Relaxed crystal structures

GaAl3N4 (P63mc), relaxed in rev-vdW-DF2:
{"group": "P6_3mc", "cell": {"a": 6.279, "c": 5.072}, "sites": [["Ga", "2b", "1/3", "2/3", 0], ["Al", "6c", 0.834, 0.166, -0.0008], ["N", "2b", "1/3", "2/3", 0.3903], ["N", "6c", 0.8371, 0.1629, 0.3749]]}

KGaO2 (I-42d), relaxed in rev-vdW-DF2:
{"group": "I-42d", "cell": {"a": 5.683, "c": 7.524}, "sites": [["Ga", "4a", 0, 0, 0], ["K", "4b", 0, 0, 0.5], ["O", "8d", 0.1351, 0.25, 0.125]]}

SrNdGaO4 (Cmcm), relaxed in rev-vdW-DF2:
{"group": "Cmcm", "cell": {"a": 5.415, "b": 12.529, "c": 5.419}, "sites": [["Ga", "4c", 0, 0.2549, 0.25], ["Sr", "4c", 0, 0.6048, 0.25], ["Nd", "4c", 0, 0.8882, 0.25], ["O", "4c", 0, 0.4136, 0.25], ["O", "4c", 0, 0.0748, 0.25], ["O", "8d", 0.25, 0.25, 0]]}

SrNdGaO4 (Pna21), relaxed in rev-vdW-DF2:
{"group": "Pna2_1", "cell": {"a": 12.424, "b": 5.484, "c": 5.458}, "sites": [["Sr", "4a", 0.1053, 0.0031, 0.25], ["Nd", "4a", 0.3891, 0.9829, 0.2344], ["Ga", "4a", 0.254, 0.4987, 0.2465], ["O", "4a", 0.0752, 0.4772, 0.2876], ["O", "4a", 0.4134, 0.5481, 0.232], ["O", "4a", 0.2468, 0.7481, 0.4985], ["O", "4a", 0.2322, 0.7424, 0.9916]]}

SrSmGaO4 (Pna21), relaxed in rev-vdW-DF2:
{"group": "Pna2_1", "cell": {"a": 12.289, "b": 5.486, "c": 5.46}, "sites": [["Sr", "4a", 0.1051, 0.0039, 0.25], ["Sm", "4a", 0.3894, 0.9794, 0.2296], ["Ga", "4a", 0.254, 0.4979, 0.2454], ["O", "4a", 0.0726, 0.4729, 0.2985], ["O", "4a", 0.4132, 0.558, 0.2279], ["O", "4a", 0.246, 0.7465, 0.4981], ["O", "4a", 0.2276, 0.7386, 0.988]]}

SrCaNd2Ga2O8 (P21), relaxed in rev-vdW-DF2:
{"group": "P2_1", "cell": {"a": 5.476, "b": 5.45, "c": 12.193, "beta": 89.89}, "sites": [["Sr", "2a", 0.0024, 0.25, 0.106], ["Ca", "2a", 0.485, 0.2655, 0.6048], ["Nd", "2a", 0.9833, 0.2371, 0.3924], ["Nd", "2a", 0.5165, 0.2344, 0.8868], ["Ga", "2a", 0.4988, 0.2484, 0.261], ["Ga", "2a", 0.0008, 0.2477, 0.7472], ["O", "2a", 0.4755, 0.2923, 0.076], ["O", "2a", 0.5493, 0.2115, 0.4233], ["O", "2a", 0.7508, 0.4956, 0.2535], ["O", "2a", 0.7381, 0.9904, 0.2338], ["O", "2a", 0.0422, 0.2863, 0.577], ["O", "2a", 0.9522, 0.2289, 0.9103], ["O", "2a", 0.7533, 0.5036, 0.7416], ["O", "2a", 0.7446, 1.0038, 0.7216]]}

Sr4Nd4Ga3AlO16 (P1), relaxed in rev-vdW-DF2:
{"group": "P1", "cell": {"a": 12.446, "b": 5.429, "c": 5.406, "alpha": 90.06, "beta": 90.01, "gamma": 89.99}, "sites": [["Sr", "1a", 0.1063, 0.0031, 0.25], ["Sr", "1a", 0.8958, 0.9995, 0.7498], ["Sr", "1a", 0.6034, 0.5003, 0.2494], ["Sr", "1a", 0.3942, 0.5026, 0.7502], ["Nd", "1a", 0.3874, 0.9876, 0.2402], ["Nd", "1a", 0.6105, 0.0169, 0.7366], ["Nd", "1a", 0.8913, 0.5162, 0.2372], ["Nd", "1a", 0.113, 0.4875, 0.7403], ["Al", "1a", 0.2548, 0.5008, 0.2483], ["Ga", "1a", 0.7461, 0.5028, 0.7474], ["Ga", "1a", 0.7547, 0.0026, 0.2473], ["Ga", "1a", 0.2474, 1.0003, 0.7485], ["O", "1a", 0.08, 0.4846, 0.2759], ["O", "1a", 0.9258, 0.5204, 0.7811], ["O", "1a", 0.5742, 0.0201, 0.2818], ["O", "1a", 0.4226, 0.9847, 0.7775], ["O", "1a", 0.4087, 0.5387, 0.2387], ["O", "1a", 0.5861, 0.4589, 0.7362], ["O", "1a", 0.9144, 0.9583, 0.2364], ["O", "1a", 0.0881, 0.04, 0.7391], ["O", "1a", 0.2472, 0.7449, 0.495], ["O", "1a", 0.7536, 0.254, 0.9995], ["O", "1a", 0.7466, 0.7537, 0.4991], ["O", "1a", 0.253, 0.2557, 0.0054], ["O", "1a", 0.238, 0.741, 1.0002], ["O", "1a", 0.7657, 0.2584, 0.4928], ["O", "1a", 0.7345, 0.7588, 0.9928], ["O", "1a", 0.2622, 0.252, 0.4896]]}

Sr4Nd4Ga3AlO16 (C2), relaxed in rev-vdW-DF2:
{"group": "C2", "cell": {"a": 7.668, "b": 7.659, "c": 12.445, "beta": 90.09}, "sites": [["Al", "2a", 0, -0.0007, 0], ["Ga", "2a", 0, 0.4999, 0], ["Ga", "4c", 0.2498, 0.2498, 0.5044], ["Nd", "4c", 0.2481, 0.2387, 0.1367], ["Nd", "4c", 0.013, 0.5009, 0.3588], ["Sr", "4c", 0.7498, 0.2516, 0.1437], ["Sr", "4c", 0.9998, 0.0002, 0.3539], ["O", "4c", 0.0229, 0.0098, 0.1574], ["O", "4c", 0.9772, 0.5098, 0.1718], ["O", "4c", 0.2404, 0.2745, 0.3242], ["O", "4c", 0.2589, 0.2247, 0.6642], ["O", "2a", 0, 0.2479, 0], ["O", "2a", 0, 0.7531, 0], ["O", "4c", 0.2473, -0.0041, 0.988], ["O", "2b", 0, 0.256, 0.5], ["O", "2b", 0, 0.7453, 0.5], ["O", "4c", 0.2384, 0.5004, 0.5146]]}

Sr4Nd4Ga3AlO16 (C2), relaxed in r2SCAN:
{"group": "C2", "cell": {"a": 7.649, "b": 7.642, "c": 12.41, "beta": 90.11}, "sites": [["Ga", "2a", 0, -0.0007, 0], ["Al", "2a", 0, 0.5002, 0], ["Ga", "4c", 0.2499, 0.2498, 0.5039], ["Nd", "4c", 0.2478, 0.2398, 0.1362], ["Nd", "4c", 0.0123, 0.5013, 0.3579], ["Sr", "4c", 0.7502, 0.2515, 0.1436], ["Sr", "4c", 0.9993, 0.0003, 0.3558], ["O", "4c", 0.0215, 0.0106, 0.1604], ["O", "4c", 0.9805, 0.5085, 0.168], ["O", "4c", 0.2412, 0.2725, 0.3251], ["O", "4c", 0.2593, 0.226, 0.6634], ["O", "2a", 0, 0.2586, 0], ["O", "2a", 0, 0.7431, 0], ["O", "4c", 0.2578, -0.0032, 0.9897], ["O", "2b", 0, 0.2563, 0.5], ["O", "2b", 0, 0.745, 0.5], ["O", "4c", 0.2386, 0.5002, 0.5131]]}

Sr4Sm4Ga3AlO16 (C2), relaxed in r2SCAN:
{"group": "C2", "cell": {"a": 7.656, "b": 7.647, "c": 12.265, "beta": 90.17}, "sites": [["Ga", "2a", 0, -0.0007, 0], ["Al", "2a", 0, 0.5006, 0], ["Ga", "4c", 0.2498, 0.2503, 0.5038], ["Sm", "4c", 0.2475, 0.2352, 0.1362], ["Sm", "4c", 0.0173, 0.5021, 0.358], ["Sr", "4c", 0.7504, 0.253, 0.1439], ["Sr", "4c", 0.9989, 0.0009, 0.3552], ["O", "4c", 0.0304, 0.0152, 0.1603], ["O", "4c", 0.9709, 0.5141, 0.1705], ["O", "4c", 0.2367, 0.2823, 0.3226], ["O", "4c", 0.2627, 0.2176, 0.6633], ["O", "2a", 0, 0.2596, 0], ["O", "2a", 0, 0.7433, 0], ["O", "4c", 0.2582, -0.005, 0.9847], ["O", "2b", 0, 0.2557, 0.5], ["O", "2b", 0, 0.7474, 0.5], ["O", "4c", 0.2347, 0.5009, 0.5184]]}

Sr4Sm4Ga3AlO16 (P-1), relaxed in r2SCAN:
{"group": "P-1", "cell": {"a": 5.453, "b": 5.385, "c": 12.23, "alpha": 90.03, "beta": 90.3, "gamma": 90.06}, "sites": [["Ga", "1a", 0, 0, 0], ["Al", "1e", 0.5, 0.5, 0], ["Ga", "1f", 0.5, 0, 0.5], ["Ga", "1g", 0, 0.5, 0.5], ["Sm", "2i", 0.4814, 0.9882, 0.138], ["Sm", "2i", 0.5203, 0.4856, 0.3587], ["Sr", "2i", 0.0022, 0.5005, 0.1423], ["Sr", "2i", -0.0024, 0.0002, 0.3559], ["O", "2i", 0.046, 0.987, 0.1605], ["O", "2i", 0.4794, 0.5319, 0.1701], ["O", "2i", 0.5232, 0.037, 0.3244], ["O", "2i", 0.9495, 0.4851, 0.3376], ["O", "2i", 0.2651, 0.2508, -0.003], ["O", "2i", 0.2697, 0.7535, 0.9854], ["O", "2i", 0.2577, 0.2526, 0.4961], ["O", "2i", 0.7326, 0.2623, 0.5181]]}

SrNdGaO4 (Pna21), relaxed in r2SCAN:
{"group": "Pna2_1", "cell": {"a": 12.419, "b": 5.461, "c": 5.436}, "sites": [["Sr", "4a", 0.1053, 0.0024, 0.25], ["Nd", "4a", 0.3888, 0.9836, 0.2359], ["Ga", "4a", 0.254, 0.4989, 0.2472], ["O", "4a", 0.076, 0.4797, 0.284], ["O", "4a", 0.4126, 0.5453, 0.2345], ["O", "4a", 0.2468, 0.7483, 0.4992], ["O", "4a", 0.2342, 0.7433, 0.9926]]}

Sr4Sm4Ga3AlO16 (P-1), relaxed in rev-vdW-DF2:
{"group": "P-1", "cell": {"a": 5.477, "b": 5.402, "c": 12.233, "alpha": 90.03, "beta": 90.3, "gamma": 90.08}, "sites": [["Ga", "1a", 0, 0, 0], ["Al", "1e", 0.5, 0.5, 0], ["Ga", "1f", 0.5, 0, 0.5], ["Ga", "1g", 0, 0.5, 0.5], ["Sm", "2i", 0.481, 0.9877, 0.1381], ["Sm", "2i", 0.5204, 0.485, 0.3585], ["Sr", "2i", 0.0029, 0.5007, 0.1424], ["Sr", "2i", 0.9969, 0.0004, 0.3558], ["O", "2i", 0.0483, 0.9858, 0.1614], ["O", "2i", 0.4774, 0.534, 0.1705], ["O", "2i", 0.5256, 0.0393, 0.3237], ["O", "2i", 0.9476, 0.4839, 0.3368], ["O", "2i", 0.2652, 0.2507, 0.9969], ["O", "2i", 0.2702, 0.7539, 0.984], ["O", "2i", 0.2576, 0.2526, 0.4959], ["O", "2i", 0.7317, 0.2632, 0.5197]]}

Sr4Sm4Ga3AlO16 (Cm), relaxed in rev-vdW-DF2:
{"group": "Cm", "cell": {"a": 7.653, "b": 7.646, "c": 12.284, "beta": 89.96}, "sites": [["Al", "2a", 0.0001, 0, 0.0029], ["Ga", "2a", 0.5018, 0, 0.0005], ["Ga", "4b", 0.2499, 0.2519, 0.5], ["Sm", "4b", 0.2505, 0.2357, 0.1439], ["Sm", "2a", 0.0167, 0, 0.6483], ["Sm", "2a", 0.483, 0, 0.6462], ["Sr", "4b", 0.2506, 0.2523, 0.8628], ["Sr", "2a", -0.0013, 0, 0.3601], ["Sr", "2a", 0.502, 0, 0.3609], ["O", "2a", 0.034, 0, 0.1669], ["O", "2a", 0.4648, 0, 0.1694], ["O", "2a", 0.9848, 0, 0.8391], ["O", "2a", 0.5164, 0, 0.834], ["O", "4b", 0.0005, 0.245, 0.014], ["O", "2a", 0.2455, 0, -0.0009], ["O", "2a", 0.7558, 0, 0.0272], ["O", "4b", 0.2499, 0.2676, 0.3319], ["O", "4b", 0.2495, 0.2104, 0.672], ["O", "4b", -0.0001, 0.2498, 0.5155], ["O", "2a", 0.2499, 0, 0.497], ["O", "2a", 0.7501, 0, 0.532]]}

Sr4Sm4Ga3AlO16 (P4mm), relaxed in rev-vdW-DF2:
{"group": "P4mm", "cell": {"a": 5.461, "c": 12.625}, "sites": [["Al", "1a", 0, 0, 0.2677], ["Ga", "1b", 0.5, 0.5, 0.2657], ["Ga", "2c", 0.5, 0, 0.7344], ["Sm", "2c", 0.5, 0, 0.0982], ["Sm", "1a", 0, 0, 0.9042], ["Sm", "1b", 0.5, 0.5, 0.9042], ["Sr", "2c", 0.5, 0, 0.3912], ["Sr", "1a", 0, 0, 0.6068], ["Sr", "1b", 0.5, 0.5, 0.6086], ["O", "4d", 0.2501, 0.2501, 0.0013], ["O", "4d", 0.2442, 0.2442, 0.2378], ["O", "4d", 0.25, 0.25, 0.7652], ["O", "1a", 0, 0, 0.4107], ["O", "1b", 0.5, 0.5, 0.4149], ["O", "2c", 0.5, 0, 0.5848]]}

Sr4Sm4Ga3AlO16 (P1), relaxed in rev-vdW-DF2:
{"group": "P1", "cell": {"a": 5.725, "b": 6.934, "c": 9.735, "alpha": 90.05, "beta": 90.07, "gamma": 90.65}, "sites": [["Sr", "1a", 0, 0, 0], ["Sr", "1a", 0.0262, 0.5, 0.3415], ["Sr", "1a", 0.4904, 0.36, 0.845], ["Sr", "1a", 0.5189, 0.8582, 0.4974], ["Sm", "1a", 0.0208, 0.6787, 0.7155], ["Sm", "1a", 0.4948, 0.1836, 0.2188], ["Sm", "1a", 0.5257, 0.6861, 0.1258], ["Sm", "1a", 0.9904, 0.1762, 0.6223], ["Ga", "1a", 0.496, 0.8945, 0.8341], ["Ga", "1a", 0.5179, 0.3949, 0.5079], ["Ga", "1a", 0.9977, 0.467, 0.0063], ["Al", "1a", 0.0242, 0.961, 0.3333], ["O", "1a", 0.0185, 0.3026, 0.8559], ["O", "1a", 0.1681, 0.1767, 0.3914], ["O", "1a", 0.2463, 0.8874, 0.2154], ["O", "1a", 0.2557, 0.442, 0.6135], ["O", "1a", 0.2579, 0.4202, 0.1152], ["O", "1a", 0.2679, 0.9697, 0.7057], ["O", "1a", 0.3288, 0.6788, 0.8983], ["O", "1a", 0.4996, 0.5541, 0.3551], ["O", "1a", 0.5158, 0.0526, 0.9884], ["O", "1a", 0.6751, 0.1776, 0.4451], ["O", "1a", 0.7444, 0.4649, 0.6384], ["O", "1a", 0.7533, 0.9367, 0.723], ["O", "1a", 0.7689, 0.398, 0.1365], ["O", "1a", 0.7726, 0.9273, 0.2277], ["O", "1a", 0.8318, 0.6822, 0.9426], ["O", "1a", 0.9978, 0.8119, 0.4807]]}
